Relaxed structures: P63/mmc Tm(10-10) on P4/nmm PrSF(001)

5 cells of Tm(10-10) on 6 of PrSF(001), with [2-423] along [120]; the film is strained by +0.1% and −3.0% in the plane and +0.9% along its normal. The learned potential PET-MAD placed the film on the substrate, for up to three pairs of terminations. DFT then relaxed up to 6 Å on each side of the interface, with the rest of the substrate held and the rest of the film rigid, and the same atoms of each slab alone.

The interface (F36Pr36S36Tm40), relaxed in r2SCAN+rVV10:
148
Lattice="3.9719 7.9439 0 -7.9439 7.9439 0 0 0 46.08" pbc="T T F"
S -1.981 3.972 7.122
S -5.953 7.944 7.122
S -1.981 7.944 7.122
S 1.99 7.944 7.122
S -5.953 11.915 7.122
S -1.981 11.916 7.122
Pr 0.005 1.981 8.052
Pr -3.967 5.952 8.052
Pr 0.005 5.952 8.052
Pr -3.967 9.924 8.052
Pr 0.005 9.924 8.052
Pr -3.967 13.896 8.052
F -1.983 1.982 9.695
F -3.966 3.968 9.697
F 0.006 3.967 9.697
F -5.955 5.954 9.695
F -1.983 5.954 9.695
F 1.989 5.954 9.695
F -7.937 7.939 9.697
F -3.966 7.939 9.697
F 0.006 7.939 9.697
F -5.955 9.926 9.695
F -1.983 9.926 9.695
F -3.966 11.911 9.697
Pr -1.985 3.97 11.322
Pr -5.957 7.942 11.322
Pr -1.985 7.942 11.322
Pr 1.987 7.942 11.322
Pr -5.957 11.914 11.322
Pr -1.985 11.914 11.322
S 0 1.986 12.191
S -3.972 5.958 12.191
S 0 5.958 12.191
S -3.972 9.93 12.191
S 0 9.93 12.191
S -3.972 13.902 12.191
S -1.986 3.972 14.264
S 1.986 3.972 14.264
S -5.958 7.944 14.264
S -1.986 7.944 14.264
S 1.986 7.944 14.264
S -1.986 11.916 14.264
Pr 0 1.986 15.11
Pr -3.972 5.958 15.11
Pr 0 5.958 15.11
Pr -3.972 9.93 15.11
Pr 0 9.93 15.11
Pr -3.972 13.902 15.11
F 0 0 16.692
F -1.986 1.986 16.692
F -3.972 3.972 16.692
F 0 3.972 16.692
F -5.958 5.958 16.692
F -1.986 5.958 16.692
F 1.986 5.958 16.692
F -3.972 7.944 16.692
F 0 7.944 16.692
F -5.958 9.93 16.692
F -1.986 9.93 16.692
F -3.972 11.916 16.692
Pr -1.986 3.972 18.273
Pr 1.986 3.972 18.273
Pr -5.958 7.944 18.273
Pr -1.986 7.944 18.273
Pr 1.986 7.944 18.273
Pr -1.986 11.916 18.273
S 0 1.986 19.119
S -3.972 5.958 19.119
S 0 5.958 19.119
S -3.972 9.93 19.119
S 0 9.93 19.119
S -3.972 13.902 19.119
S -1.986 3.972 21.193
S 1.986 3.972 21.193
S -5.958 7.944 21.193
S -1.986 7.944 21.193
S 1.986 7.944 21.193
S -1.986 11.916 21.193
Pr 0.003 1.996 21.988
Pr -3.958 5.942 21.976
Pr 0 5.958 22.017
Pr -3.972 9.93 22.018
Pr -0.004 9.919 21.988
Pr -3.986 13.918 21.976
F -3.94 7.827 23.635
F -6.04 9.935 23.648
F -1.906 9.923 23.648
F -4.006 12.031 23.635
F 0.008 0.021 23.705
F 0.006 3.952 23.689
F -1.977 5.929 23.693
F 1.974 5.984 23.693
F -0.009 7.962 23.689
F 1.985 9.928 23.669
F -0.011 11.893 23.705
F -1.987 13.901 23.675
Pr -5.91 7.922 25.119
Pr -2.037 11.936 25.119
Pr -1.999 3.915 25.183
Pr 1.986 4.019 25.22
Pr -1.989 7.895 25.22
Pr 1.996 7.998 25.184
S -3.974 9.929 25.76
S -0.003 5.956 26.224
S -3.899 5.81 26.394
S -4.049 14.046 26.394
S -0.026 2.082 26.451
S 0.023 9.83 26.451
Tm -7.341 8.093 28.244
Tm -0.611 11.761 28.244
Tm -1.704 5.479 28.311
Tm 1.696 6.432 28.311
Tm -3.977 9.927 28.28
Tm 1.982 9.928 28.728
Tm 1.051 3.418 29.057
Tm -4.388 6.929 29.054
Tm -1.061 8.493 29.059
Tm -3.565 12.924 29.054
Tm -3.152 4.343 31.086
Tm -0.005 5.954 31.122
Tm 3.141 7.567 31.086
Tm -5.591 9.153 31.146
Tm -2.364 10.701 31.146
Tm -2.771 7.55 32.038
Tm -5.183 12.305 32.038
Tm -1.992 13.899 32.037
Tm -0.408 2.766 32.059
Tm 0.397 9.144 32.059
Tm -1.595 5.16 34.128
Tm 1.583 6.749 34.128
Tm -7.156 8.338 34.128
Tm -3.978 9.927 34.128
Tm -0.801 11.516 34.128
Tm 1.186 3.573 35.251
Tm -4.375 6.751 35.251
Tm -1.197 8.339 35.251
Tm 1.98 9.928 35.251
Tm -3.58 13.106 35.251
Tm -3.186 4.362 37.222
Tm -0.009 5.951 37.222
Tm 3.169 7.54 37.222
Tm -5.569 9.129 37.222
Tm -2.392 10.717 37.222
Tm -0.407 2.775 38.408
Tm -2.79 7.542 38.408
Tm 0.388 9.13 38.408
Tm -5.173 12.308 38.408
Tm -1.995 13.897 38.408

The strained slab of P63/mmc Tm(10-10) alone (Tm40), relaxed in r2SCAN+rVV10:
40
Lattice="3.9719 7.9439 0 -7.9439 7.9439 0 0 0 24" pbc="T T F"
Tm -1.605 5.159 6.98
Tm 1.571 6.75 6.98
Tm -7.166 8.336 6.98
Tm -3.987 9.922 6.98
Tm -0.809 11.511 6.98
Tm 1.176 3.57 8.104
Tm -4.386 6.746 8.105
Tm -1.208 8.335 8.107
Tm 1.97 9.925 8.106
Tm -3.591 13.102 8.103
Tm -3.193 4.364 9.945
Tm -0.016 5.952 9.945
Tm 3.162 7.541 9.944
Tm -5.576 9.131 9.944
Tm -2.399 10.72 9.945
Tm -0.412 2.775 11.03
Tm -2.796 7.542 11.03
Tm 0.382 9.13 11.03
Tm -5.179 12.308 11.03
Tm -2.002 13.897 11.03
Tm -1.604 5.159 13.087
Tm 1.574 6.747 13.087
Tm -7.165 8.336 13.087
Tm -3.987 9.925 13.087
Tm -0.81 11.514 13.087
Tm 1.177 3.571 14.21
Tm -4.384 6.749 14.21
Tm -1.206 8.338 14.21
Tm 1.971 9.926 14.21
Tm -3.589 13.104 14.21
Tm -3.195 4.36 16.181
Tm -0.018 5.949 16.181
Tm 3.16 7.538 16.181
Tm -5.578 9.127 16.181
Tm -2.401 10.716 16.181
Tm -0.416 2.774 17.366
Tm -2.799 7.54 17.366
Tm 0.379 9.129 17.366
Tm -5.182 12.306 17.366
Tm -2.004 13.895 17.366
